Relaxed structures from a DFT study of one HCl molecule in hydrogenated amorphous silicon carbide (SiC:H) with 42% H (modelled as Si40C44H60)

They can include metastable forms, forms that only their symmetry keeps from distorting, and reference structures, such as a clean host or a free molecule. Many lattices were held, and may come from another functional. Learned potentials proposed many of the starting structures, and made any amorphous part.

A cell of the film with one added HCl (44 C, 1 Cl, 61 H and 40 Si atoms), relaxed in r2SCAN+rVV10:
146
Lattice="10.943 0.0954 0.0464 0.0958 11.2304 -0.11 0.0471 -0.1086 11.5707" pbc="T T T"
H 4.72 2.107 0.004
Si 9.594 3.084 0.065
C 7.868 3.935 0.072
Si 8.397 5.721 0.07
H 0.742 7.277 0.052
H 7.189 7.88 0.104
H 7.897 10.863 0.08
H 3.068 1.073 0.159
C 6.896 6.825 0.21
H 5.61 11.013 0.21
Si 4.018 4.359 0.328
H 10.075 9.65 0.381
C 10.858 10.398 0.547
Si 3.12 6.934 0.739
Si 1.592 9.5 0.691
C 1.417 7.643 0.831
H 2.749 3.889 0.955
C 4.518 8.098 1.121
H 10.587 5.871 1.199
C 6.946 1.767 1.484
H 10.606 10.959 1.458
H 5.994 1.224 1.565
C 5.311 4.823 1.64
C 9.552 5.845 1.558
Si 6.863 3.682 1.669
Si 5.828 6.746 1.707
H 0.989 7.354 1.796
H 0.262 2.781 1.887
C 10.109 2.898 1.863
H 3.197 6.019 1.916
H 2.887 11.176 1.947
H 9.377 6.804 2.045
C 2.511 10.169 2.17
H 7.531 1.394 2.34
H 9.736 1.985 2.343
H 4.826 4.529 2.58
Si 3.889 8.996 2.619
H 2.49 5.458 2.67
H 10.191 8.478 2.726
Si 9.45 4.417 2.78
H 7.664 7.605 3.016
H 1.849 10.271 3.04
C 7.672 4.177 3.304
H 3.208 7.848 3.329
H 4.665 1.087 3.38
Cl 1.624 4.808 3.45
C 6.701 7.184 3.357
H 9.342 0.148 3.824
C 10.43 8.181 3.752
H 0.566 8.253 3.848
H 7.688 3.28 3.949
H 10.264 7.11 3.875
C 5.01 9.674 3.897
H 10.203 4.628 4.032
H 4.588 5.546 3.994
H 0.174 10.868 3.962
H 2.18 1.447 4.14
H 5.287 2.733 4.336
H 7.541 0.436 4.394
Si 6.979 5.625 4.351
Si 5.112 0.214 4.492
C 10.128 11.009 4.481
Si 6.223 8.505 4.665
C 5.162 5.354 4.91
Si 9.623 9.292 4.997
C 6.8 0.621 5.179
H 2.68 3.663 5.152
H 9.218 5.797 5.197
H 2.49 9.02 5.261
H 6.866 1.68 5.437
H 2.894 6.676 5.411
Si 3.894 9.495 5.442
Si 4.964 3.607 5.48
C 7.792 9.128 5.491
Si 2.518 1.393 5.594
H 9.838 2.285 5.605
C 8.272 5.948 5.737
C 3.85 0.121 5.901
C 3.153 3.15 6.015
H 0.958 5.838 5.99
Si 10.164 0.909 6.069
H 0.285 4.222 6.113
Si 4.212 6.478 6.077
H 1.329 10.822 6.103
C 5.022 8.15 6.212
C 1.054 0.646 6.511
Si 7.429 10.743 6.498
Si 8.422 7.713 6.614
C 0.807 5.003 6.681
H 0.118 8.005 6.703
C 10.119 8.655 6.704
C 6.277 3.66 6.82
Si 7.95 4.552 7.047
H 6.508 2.656 7.186
Si 2.425 4.32 7.349
C 8.961 0.281 7.443
H 10.011 3.081 7.408
H 5.313 1.623 7.502
H 0.144 5.327 7.49
Si 4.534 0.392 7.585
C 3.828 5.562 7.673
C 5.999 10.392 7.8
Si 5.763 8.494 7.929
C 9.116 3.288 8.002
H 1.381 7.104 7.992
H 2.822 9.436 8.032
Si 9.94 9.981 8.083
Si 5.147 4.306 8.184
Si 1.378 0.646 8.338
C 7.49 7.758 8.251
H 0.542 1.764 8.816
H 9.512 3.899 8.821
Si 7.767 5.962 8.813
C 3.228 0.864 8.92
Si 8.691 1.618 8.854
C 1.707 7.322 9.014
C 0.527 10.423 9.009
C 2.17 3.69 9.111
Si 3.437 6.59 9.196
Si 1.896 9.166 9.199
Si 3.753 2.704 9.334
H 1.244 3.159 9.303
Si 8.21 9.153 9.406
C 6.304 4.931 9.489
C 4.879 7.789 9.469
Si 6.567 10.908 9.486
H 2.135 4.588 9.737
H 0.989 6.846 9.687
C 7.043 1.485 9.774
H 10.04 5.345 9.76
C 9.226 6.032 10.002
H 9.642 7.043 9.992
Si 6.551 3.273 10.396
Si 5.614 6.321 10.479
Si 3.465 0.05 10.621
C 9.532 1.404 10.627
H 8.647 8.652 10.731
Si 10.937 0.215 10.782
C 2.742 9.612 10.77
C 5.292 10.581 10.8
C 4.78 2.875 10.924
C 3.821 5.814 10.908
H 1.207 0.949 11.004
Si 4.501 8.897 10.968
H 10.644 3.905 11.052
Si 7.862 0.976 11.443

A cell of the film with one added HCl (44 C, 1 Cl, 61 H and 40 Si atoms), relaxed in r2SCAN+rVV10:
146
Lattice="10.943 0.0954 0.0464 0.0958 11.2304 -0.11 0.0471 -0.1086 11.5707" pbc="T T T"
H 4.694 2.112 0.015
Si 9.61 3.069 0.034
Si 8.409 5.714 0.031
H 0.766 7.292 -0.01
C 7.885 3.924 0.052
H 7.202 7.871 0.103
H 7.902 10.845 0.109
H 3.09 1.032 0.166
C 6.911 6.816 0.198
H 5.629 10.964 0.235
Si 4.007 4.382 0.281
H 10.081 9.642 0.458
C 10.873 10.385 0.598
H 2.606 4.067 0.657
Si 1.607 9.47 0.704
Si 3.099 6.857 0.801
C 1.41 7.625 0.808
H 10.624 5.861 1.062
C 4.515 8.043 1.141
C 6.964 1.766 1.5
C 9.607 5.856 1.47
H 10.654 10.958 1.509
H 5.998 1.244 1.558
C 5.323 4.808 1.621
Si 6.903 3.685 1.659
Si 5.84 6.72 1.699
H 0.933 7.324 1.743
H 0.317 2.763 1.809
C 10.164 2.91 1.817
H 3.031 5.905 1.946
H 9.467 6.826 1.946
H 2.921 11.129 1.909
C 2.54 10.136 2.177
H 9.784 2.015 2.326
H 7.529 1.377 2.362
Cl 2.972 2.589 2.421
H 4.828 4.518 2.553
Si 3.904 8.955 2.632
Si 9.557 4.455 2.712
H 10.195 8.483 2.735
H 7.694 7.593 2.999
H 1.884 10.277 3.044
H 3.691 1.717 3.088
C 7.782 4.193 3.28
C 6.738 7.162 3.349
H 4.771 1.004 3.42
H 3.215 7.826 3.358
H 10.482 4.734 3.849
H 0.58 8.215 3.837
C 10.44 8.164 3.752
H 9.4 0.141 3.853
H 7.806 3.289 3.915
H 10.246 7.097 3.861
C 5.029 9.631 3.918
H 4.647 5.516 3.97
H 0.223 10.842 4.013
H 2.056 1.218 4.256
H 5.375 2.693 4.316
Si 7.04 5.606 4.337
H 7.57 0.389 4.418
C 10.17 10.988 4.518
Si 5.158 0.138 4.566
Si 6.257 8.466 4.671
C 5.218 5.314 4.886
Si 9.653 9.27 5.015
H 2.675 3.589 5.059
C 6.841 0.579 5.212
H 9.272 5.758 5.208
H 2.506 8.976 5.288
Si 5.002 3.568 5.446
H 2.952 6.619 5.358
H 6.899 1.64 5.461
C 7.822 9.096 5.504
Si 3.913 9.438 5.463
H 9.878 2.255 5.647
Si 2.513 1.312 5.655
C 8.321 5.912 5.738
H 1.026 5.716 5.8
C 3.873 0.066 5.939
C 3.163 3.11 5.937
Si 10.191 0.876 6.114
H 0.316 4.131 6.078
Si 4.258 6.432 6.057
C 5.055 8.105 6.215
H 1.338 10.78 6.196
Si 7.464 10.703 6.53
C 1.064 0.605 6.601
C 0.85 4.955 6.568
Si 8.459 7.68 6.624
H 0.15 7.98 6.715
C 10.151 8.628 6.719
C 6.291 3.618 6.81
Si 7.966 4.511 7.039
H 6.521 2.615 7.181
Si 2.452 4.291 7.292
H 0.186 5.374 7.332
C 8.982 0.243 7.471
H 5.327 1.587 7.518
H 10.04 3.06 7.455
Si 4.559 0.351 7.62
C 3.85 5.529 7.646
C 6.029 10.358 7.819
Si 5.789 8.465 7.931
C 9.122 3.252 8.02
H 1.417 7.096 7.961
H 2.822 9.421 8.046
Si 9.962 9.945 8.111
Si 5.161 4.274 8.172
C 7.512 7.726 8.251
Si 1.391 0.607 8.413
Si 7.77 5.926 8.794
C 3.25 0.828 8.945
Si 8.697 1.579 8.873
H 0.565 1.721 8.911
H 9.484 3.869 8.85
C 1.727 7.29 8.992
C 2.182 3.668 9.053
C 0.534 10.38 9.059
Si 3.46 6.569 9.183
Si 1.907 9.129 9.219
Si 3.76 2.677 9.324
H 1.249 3.152 9.251
Si 8.233 9.111 9.422
C 6.31 4.907 9.481
C 4.896 7.775 9.453
Si 6.588 10.864 9.514
H 1.009 6.79 9.646
H 2.156 4.572 9.671
H 10.051 5.31 9.732
C 7.048 1.451 9.793
H 9.66 7.012 9.941
C 9.239 6.003 9.96
Si 6.55 3.251 10.397
Si 5.628 6.315 10.467
Si 3.493 0.008 10.64
C 9.539 1.369 10.639
H 8.689 8.61 10.741
Si 10.945 0.183 10.823
C 2.757 9.576 10.783
C 5.313 10.528 10.825
C 4.772 2.868 10.917
C 3.85 5.837 10.894
H 1.215 0.917 11.048
H 10.653 3.873 10.986
Si 4.504 8.846 10.986
Si 7.872 0.957 11.463

A cell of the film with one added HCl (44 C, 1 Cl, 61 H and 40 Si atoms), relaxed in r2SCAN+rVV10:
146
Lattice="10.943 0.0954 0.0464 0.0958 11.2304 -0.11 0.0471 -0.1086 11.5707" pbc="T T T"
Si 9.591 3.156 0.017
C 7.853 3.986 0.05
Si 8.351 5.78 0.043
H 0.7 7.355 0.024
H 7.105 7.908 0.122
H 3.039 1.091 0.164
C 6.834 6.849 0.22
H 5.592 11.022 0.229
Si 3.987 4.356 0.371
H 10.042 9.727 0.411
C 10.834 10.471 0.562
Si 1.557 9.541 0.703
Si 3.027 6.886 0.839
C 1.354 7.695 0.832
H 2.746 3.846 1.029
H 10.551 5.983 1.103
C 4.448 8.071 1.162
C 6.968 1.818 1.469
C 9.53 5.936 1.496
H 10.59 11.042 1.468
H 6.027 1.263 1.576
Si 6.888 3.724 1.666
C 5.303 4.825 1.666
Si 5.788 6.746 1.735
H 0.311 2.882 1.788
C 10.156 2.993 1.802
H 0.874 7.416 1.772
H 2.953 5.952 2
H 9.347 6.895 1.982
H 2.887 11.192 1.962
Cl 7.573 9.899 2.079
C 2.487 10.195 2.189
H 7.581 1.444 2.302
H 9.805 2.084 2.307
H 4.824 4.522 2.606
Si 3.837 8.993 2.642
Si 9.515 4.518 2.721
H 10.202 8.495 2.762
H 6.398 9.858 2.753
H 7.628 7.576 3.057
H 1.82 10.317 3.051
C 7.749 4.22 3.303
H 4.649 1.086 3.383
C 6.667 7.163 3.395
H 3.158 7.879 3.394
H 9.316 0.133 3.829
C 10.41 8.177 3.787
H 7.79 3.305 3.922
H 10.447 4.799 3.853
H 10.218 7.109 3.89
H 0.544 8.232 3.918
C 5.025 9.685 3.889
H 4.588 5.561 4.003
H 0.145 10.851 3.976
H 2.137 1.427 4.124
H 5.29 2.741 4.333
H 7.52 0.458 4.419
Si 6.977 5.621 4.371
Si 5.093 0.238 4.515
C 10.098 11.006 4.493
Si 6.202 8.481 4.71
C 5.151 5.354 4.923
Si 9.585 9.294 5.013
H 2.631 3.688 5.087
C 6.777 0.635 5.204
H 9.21 5.802 5.228
H 2.475 9.041 5.235
H 2.88 6.66 5.381
Si 3.875 9.51 5.447
H 6.842 1.691 5.474
Si 4.941 3.611 5.475
C 7.758 9.13 5.523
Si 2.477 1.395 5.577
H 9.815 2.284 5.597
H 0.971 5.782 5.849
C 8.26 5.957 5.759
C 3.818 0.132 5.9
C 3.104 3.175 5.955
Si 10.134 0.908 6.071
H 0.26 4.192 6.082
Si 4.184 6.478 6.084
H 1.302 10.826 6.104
C 4.978 8.16 6.225
C 1.027 0.65 6.511
Si 7.396 10.75 6.52
C 0.787 5.004 6.598
Si 8.393 7.724 6.643
C 10.084 8.667 6.728
C 6.235 3.668 6.832
H 11.027 8.114 6.775
Si 7.909 4.568 7.055
H 6.469 2.67 7.213
Si 2.385 4.332 7.322
H 9.972 3.103 7.362
H 0.112 5.406 7.362
C 8.931 0.295 7.451
H 5.267 1.64 7.485
Si 4.5 0.406 7.594
C 3.778 5.575 7.678
C 5.956 10.408 7.817
C 9.092 3.316 7.976
H 1.339 7.12 8.006
Si 5.713 8.508 7.956
H 2.782 9.439 8.047
Si 9.903 9.997 8.103
Si 5.099 4.322 8.191
Si 1.35 0.654 8.34
C 7.438 7.775 8.265
Si 8.661 1.655 8.836
H 0.511 1.776 8.799
H 9.509 3.924 8.787
Si 7.699 5.98 8.814
C 3.198 0.876 8.927
C 1.655 7.331 9.032
C 0.494 10.441 9.02
C 2.123 3.699 9.083
Si 3.378 6.587 9.231
Si 1.857 9.177 9.219
Si 3.712 2.72 9.341
H 1.197 3.168 9.279
Si 8.165 9.168 9.422
C 6.243 4.957 9.497
C 4.818 7.791 9.493
Si 6.54 10.926 9.507
C 7.009 1.531 9.746
H 2.083 4.601 9.703
H 9.98 5.372 9.742
H 0.925 6.861 9.696
H 9.595 7.079 9.935
C 9.173 6.071 9.97
Si 6.511 3.303 10.392
Si 5.545 6.328 10.509
Si 3.441 0.061 10.633
C 9.523 1.472 10.595
Si 10.911 0.264 10.778
H 8.596 8.676 10.753
C 2.706 9.634 10.784
C 5.263 10.583 10.824
C 4.745 2.89 10.933
H 1.187 0.994 10.983
H 10.624 3.984 10.991
C 3.755 5.812 10.955
Si 4.449 8.894 11.003
Si 7.85 1.06 11.399
H 7.921 10.832 11.455
H 4.75 2.001 11.568

A cell of the film with one added HCl (44 C, 1 Cl, 61 H and 40 Si atoms), relaxed in r2SCAN+rVV10:
146
Lattice="11.4474 0.0899 0.2457 0.0923 10.924 -0.1013 0.2457 -0.1011 11.2469" pbc="T T T"
C 1.936 2.474 0.174
Si 3.073 0.959 0.259
H 6.289 9.408 0.354
H 2.828 9.471 0.355
C 2.171 10.352 0.4
C 3.389 5.404 0.493
H 5.381 0.508 0.996
C 10.595 2.045 1.044
H 7.362 2.731 1.047
C 9.494 5.037 1.002
Si 5.162 5.871 0.969
C 8.62 8.075 0.963
Si 10.475 8.658 0.97
H 10.5 5.43 1.204
H 4.892 7.299 1.217
H 11.283 7.476 1.381
Si 9.549 0.541 1.521
C 4.495 0.925 1.494
H 2.905 5.389 1.483
Si 0.75 2.476 1.686
H 5.35 3.674 1.807
H 4.773 1.891 1.919
H 9.037 4.84 1.986
Si 1.218 10.337 1.997
H 1.919 8.008 2.135
H 7.083 9.985 2.144
C 10.797 10.101 2.141
H 4.262 0.252 2.329
C 5.583 4.617 2.328
H 7.251 1.062 2.377
H 0.704 3.808 2.351
H 6.67 4.588 2.485
H 5.45 8.108 2.624
Si 7.715 8.751 2.643
C 1.317 1.125 2.849
C 8.254 1.136 2.811
H 6.457 6.697 2.806
C 2.081 8.866 2.803
H 3.159 9.069 2.797
H 8.477 2.205 2.913
H 2.373 1.325 3.073
C 6.276 7.695 3.206
H 10.713 7.888 3.507
H 8.613 6.178 3.622
H 3.348 5.131 3.742
H 0.801 1.193 3.81
H 1.798 8.563 3.808
Si 10.446 9.307 3.831
H 4.389 2.045 3.983
H 7.872 3.544 4.049
Si 4.707 4.554 3.985
H 10.586 4.368 4.117
H 0.776 6.842 4.05
C 8.646 9.389 4.183
Si 8.277 0.429 4.565
H 10.56 1.502 4.576
H 5.309 9.816 4.556
C 4.562 2.82 4.736
C 8.739 6.265 4.71
Si 5.589 7.391 4.925
C 0.405 6.516 5.021
H 4.169 7.897 5.01
C 7.699 3.52 5.131
H 0.872 9.923 5.109
Si 10.434 5.432 5.162
H 3.327 9.529 5.166
Cl 2.903 10.751 5.212
C 5.578 5.587 5.28
C 9.831 1.366 5.381
H 1.955 2.306 5.424
H 1.194 5.942 5.511
Si 8.436 7.96 5.466
C 11.304 9.647 5.504
Si 7.404 5.282 5.594
Si 6.157 2.53 5.664
C 6.755 0.741 5.775
H 2.703 5.228 5.792
Si 5.939 9.984 5.894
Si 3.194 2.798 6.085
Si 9.209 3.013 6.12
C 6.698 8.21 6.171
H 8.215 9.965 6.269
Si 11.342 8.004 6.434
Si 10.4 10.944 6.519
C 3.075 4.578 6.585
C 10.262 4.553 6.817
Si 4.835 5.014 6.933
C 9.578 7.73 6.976
C 8.741 10.402 7.103
H 0.862 2.762 7.311
C 5.762 3.385 7.347
H 4.318 8.924 7.349
C 4.878 9.862 7.412
Si 7.55 0.92 7.484
H 2.471 4.72 7.48
C 7.627 5.664 7.475
H 1.683 6.902 7.496
H 4.154 10.656 7.549
C 8.486 2.524 7.691
C 0.959 7.696 7.717
H 2.908 0.94 7.831
C 3.407 1.908 7.781
Si 9.379 6.038 7.79
Si 6.608 7.26 7.866
H 1.553 8.599 7.915
H 4.044 7.066 8.045
Si 11.461 3.916 8.136
H 0.415 0.634 8.237
Si 7.319 3.942 8.162
C 4.938 6.441 8.172
Si 8.896 8.974 8.203
H 0.842 4.968 8.324
C 10.827 0.4 8.377
H 2.76 2.558 8.396
Si 5.097 2.195 8.644
Si 9.701 1.836 8.895
H 2.083 10.12 8.941
C 6.468 0.801 9.02
Si 5.924 9.945 8.964
C 7.3 8.595 9.131
H 4.879 6.043 9.193
H 2.702 4.25 9.482
C 9.929 6.32 9.639
Si 11.586 7.395 9.627
Si 10.208 10.084 9.643
C 10.851 3.037 9.757
H 10.423 5.365 9.887
H 3.884 0.718 10.142
H 1.107 6.461 10.144
H 5.005 9.662 10.095
H 6.62 6.365 10.222
Si 1.302 10.265 10.201
Si 7.973 1.162 10.258
C 5.046 3.099 10.307
Si 6.795 3.943 10.384
Si 0.567 1.729 10.517
C 11.425 9.027 10.537
Si 3.323 3.766 10.743
H 5.24 2.292 11.026
C 6.921 5.704 11.048
Si 7.87 9.074 11.001
C 8.951 10.667 11.023
H 3.175 6.149 11.212
C 7.966 2.756 11.262
Si 8.776 6.269 11.326
Si 9.818 3.271 11.399

A cell of the film with one added HCl (44 C, 1 Cl, 61 H and 40 Si atoms), relaxed in r2SCAN+rVV10:
146
Lattice="11.4474 0.0899 0.2457 0.0923 10.924 -0.1013 0.2457 -0.1011 11.2469" pbc="T T T"
C 1.893 2.489 0.105
Si 3.039 1.003 0.239
H 6.268 9.385 0.354
H 2.781 9.565 0.492
C 2.126 10.436 0.456
C 3.401 5.104 0.784
H 2.685 5.929 0.769
H 5.387 0.674 0.954
C 10.571 2.061 1.029
H 7.347 2.739 1.014
C 9.469 5.045 0.975
Si 5.154 5.774 1.041
C 8.622 8.081 0.953
Si 10.482 8.671 0.985
H 10.475 5.448 1.158
H 4.803 7.166 1.339
H 11.295 7.5 1.417
Si 9.537 0.556 1.522
C 4.474 1.013 1.461
Si 0.732 2.536 1.642
H 3.214 4.588 1.736
H 5.622 3.602 1.826
H 4.68 1.985 1.911
H 9.032 4.847 1.967
H 7.118 10.003 2.136
Si 1.2 10.436 2.053
H 0.681 3.897 2.242
C 10.797 10.129 2.156
H 4.287 0.302 2.274
H 2.143 8.18 2.32
H 7.239 1.077 2.38
C 5.742 4.556 2.357
H 6.815 4.644 2.562
H 5.482 8.14 2.575
Si 7.742 8.762 2.632
H 6.489 6.73 2.749
C 8.244 1.144 2.81
C 1.295 1.236 2.872
H 8.473 2.21 2.916
C 2.17 9.084 2.945
H 3.216 9.418 2.961
H 2.357 1.417 3.09
C 6.294 7.717 3.17
H 10.779 7.918 3.531
H 8.643 6.191 3.597
H 3.434 5.083 3.681
H 0.781 1.357 3.828
Si 10.485 9.33 3.848
H 4.459 1.985 3.935
H 7.905 3.526 4.027
Si 4.777 4.492 3.951
H 1.913 8.795 3.96
H 10.624 4.391 4.101
H 0.83 6.872 4.082
C 8.679 9.391 4.178
Si 8.278 0.418 4.557
H 10.556 1.481 4.57
H 5.05 9.905 4.604
C 4.59 2.758 4.697
C 8.757 6.272 4.687
Si 5.567 7.362 4.868
H 4.152 7.832 4.94
C 0.428 6.535 5.037
C 7.721 3.507 5.106
Si 10.457 5.449 5.15
C 5.611 5.555 5.225
H 0.935 9.973 5.173
C 9.829 1.358 5.378
H 1.999 2.124 5.396
Si 8.429 7.968 5.444
C 11.36 9.68 5.534
Si 6.181 2.505 5.634
Si 7.424 5.271 5.554
H 1.205 5.965 5.55
H 2.7 5.13 5.676
C 6.746 0.713 5.752
Si 5.852 9.992 5.861
Si 3.209 2.712 6.027
Si 9.22 3.01 6.106
C 6.664 8.221 6.111
H 8.194 9.953 6.269
C 3.074 4.505 6.488
Si 11.352 8.016 6.45
Si 10.304 0.022 6.626
C 10.268 4.556 6.8
Si 4.836 4.969 6.845
C 9.571 7.738 6.957
C 8.736 10.392 7.093
H 0.852 2.749 7.293
C 5.767 3.363 7.301
H 4.301 8.89 7.328
H 2.464 4.669 7.377
C 7.628 5.663 7.429
C 4.821 9.851 7.403
Si 7.548 0.912 7.456
H 1.664 6.893 7.533
H 4.064 10.615 7.539
C 3.414 1.876 7.748
C 8.479 2.52 7.669
C 0.936 7.684 7.75
H 2.893 0.922 7.838
Si 9.37 6.04 7.766
Si 6.588 7.245 7.8
H 4.042 6.998 7.911
H 1.532 8.581 7.969
Si 7.311 3.946 8.126
Si 11.459 3.911 8.121
C 4.94 6.389 8.056
H 0.401 0.62 8.245
Si 8.883 8.967 8.197
H 2.769 2.56 8.33
H 0.857 4.95 8.313
C 10.811 0.393 8.382
Si 5.095 2.188 8.604
Si 9.687 1.835 8.881
Si 5.931 9.96 8.909
C 6.462 0.803 8.989
H 2.076 10.133 8.981
H 4.865 5.995 9.074
C 7.266 8.59 9.1
H 2.718 4.424 9.528
C 9.877 6.322 9.619
Si 11.539 7.379 9.643
Si 10.195 10.079 9.648
C 10.83 3.039 9.735
H 10.374 5.368 9.866
H 3.854 0.705 10.13
H 4.193 8.575 10.138
H 5.042 9.739 10.1
Si 7.961 1.164 10.238
H 0.982 6.388 10.181
H 6.531 6.382 10.242
Si 1.284 10.261 10.236
C 5.024 3.102 10.25
Si 6.77 3.957 10.347
Cl 3.286 7.637 10.317
Si 0.532 1.72 10.495
C 11.411 9.022 10.548
Si 3.308 3.764 10.722
H 5.219 2.306 10.98
C 6.867 5.709 11.044
Si 7.856 9.076 10.995
C 8.931 10.672 11.017
C 7.944 2.766 11.227
Si 8.738 6.273 11.309
Si 9.796 3.281 11.373

A cell of the film with one added HCl (44 C, 1 Cl, 61 H and 40 Si atoms), relaxed in r2SCAN+rVV10:
146
Lattice="11.5108 0.0147 0.3365 0.017 11.3964 0.351 0.337 0.3487 11.2962" pbc="T T T"
C 2.861 0.785 0.287
H 0.675 6.463 0.277
H 7.405 1.219 0.363
Si 1.094 1.457 0.446
H 10.187 3.806 0.446
H 6.633 8.019 0.541
C 4.157 3.73 0.613
H 8.935 6.173 0.612
H 3.225 4.299 0.716
C 8.012 0.476 0.928
C 11.13 0.318 1.014
Si 10.346 8.063 0.972
H 5.344 10.146 1.106
Si 9.584 1.469 1.24
H 6.936 5.355 1.404
C 9.436 6.555 1.512
H 4.559 3.536 1.611
Si 1.674 8.919 1.702
H 10.187 5.796 1.781
C 1.032 2.519 2
H 1.771 3.332 2.032
C 5.243 10.508 2.136
H 1.907 5.708 2.204
Si 6.718 0.155 2.295
H 4.701 6.696 2.262
Si 3.564 11.43 2.253
H 6.693 8.45 2.385
C 11.226 8.901 2.442
H 6.202 1.546 2.502
H 11.559 2.998 2.47
H 7.756 4.26 2.499
C 7.163 5.185 2.466
H 9.62 1.979 2.642
Si 2.309 7.051 2.701
H 8.28 8.991 2.781
Si 8.284 6.634 2.939
C 2.754 9.869 2.926
Si 11.014 10.679 2.876
H 6.218 4.992 2.967
H 3.779 2.246 3.136
C 4.178 7.207 3.085
C 7.476 8.318 3.138
Si 4.422 9.115 3.203
C 3.337 1.254 3.286
H 9.634 10.853 3.378
Si 1.49 1.467 3.548
H 11.392 4.95 3.817
C 0.634 11.166 4.026
H 3.807 0.826 4.178
C 1.232 7.723 4.188
Si 10.873 8.086 4.212
H 4.114 4.822 4.258
H 1.883 5.067 4.293
C 7.289 11.012 4.37
C 9.381 6.642 4.461
Si 1.8 9.687 4.493
H 8.325 11.323 4.511
H 0.622 3.418 4.645
H 6.672 0.238 4.7
Si 4.511 6.202 4.67
Si 6.929 9.202 4.732
H 8.534 3.698 4.771
H 6.486 4.852 4.849
Si 10.451 5.233 4.942
C 5.079 9.242 4.945
H 10.002 2.753 5.021
H 9.782 0.423 5.093
C 1.229 2.609 5.061
H 2.221 3.065 5.199
Si 1.597 6.201 5.195
C 9.482 3.667 5.326
C 6.279 5.806 5.344
H 4.823 8.266 5.393
H 4.5 0.284 5.81
Si 7.983 6.584 5.811
C 10.595 9.156 5.783
Si 11.009 11.034 5.772
Cl 5.471 2.788 5.859
H 5.061 1.548 5.982
C 3.199 6.601 6.061
C 7.573 8.321 6.289
H 5.974 5.493 6.356
C 11.486 5.917 6.405
C 2.516 9.799 6.401
Si 4.394 10.2 6.373
H 8.26 11.476 6.544
Si 0.598 2.131 6.78
H 3.438 5.856 6.838
Si 9.08 9.148 6.911
Si 11.397 7.776 6.995
Si 2.323 8.024 7.016
C 11.553 0.342 7.069
Si 9.175 3.768 7.158
C 8.429 5.525 7.385
C 8.48 10.895 7.443
H 5.406 7.126 7.526
Si 0.274 4.911 7.615
H 8.147 2.81 7.654
H 1.729 4.604 7.72
H 7.419 5.23 7.727
Si 6.394 8.207 7.747
H 3.807 0.415 7.925
C 5.5 9.839 7.882
Si 1.54 10.78 7.862
H 6.391 1.026 7.995
C 10.813 3.339 8.014
C 10.012 8.068 8.238
Si 6.896 11.021 8.45
Si 9.988 11.391 8.427
C 2.86 0.32 8.473
H 4.45 3.146 8.453
Si 2.186 2.077 8.582
Si 8.882 6.704 8.778
C 2.733 7.778 8.823
H 4.864 9.811 8.778
H 2.573 6.706 9.014
H 3.801 7.956 8.993
H 11.517 5.774 9.138
C 3.622 3.139 9.172
H 3.293 4.179 9.304
C 7.335 7.633 9.298
Si 10.429 9.422 9.449
C 0.664 10.05 9.413
C 9.941 0.875 9.683
Si 10.689 2.602 9.773
H 6.649 6.91 9.773
C 0.923 2.025 9.926
H 9.364 5.931 9.957
Si 1.71 8.693 10.1
C 7.255 10.629 10.222
H 4.813 11.002 10.448
H 11.508 6.983 10.494
Si 3.367 11.196 10.601
H 5.632 1.947 10.669
Si 7.723 8.874 10.658
H 6.4 11.006 10.784
Si 11.607 11.697 10.779
Si 4.271 2.541 10.862
C 0.526 7.552 10.923
C 9.518 9.388 11.113
Si 8.807 11.21 11.062
H 8.905 3.658 11.22
C 9.944 3.318 11.336
C 2.785 9.56 11.31
H 5.211 4.724 11.383
H 3.718 8.988 11.484
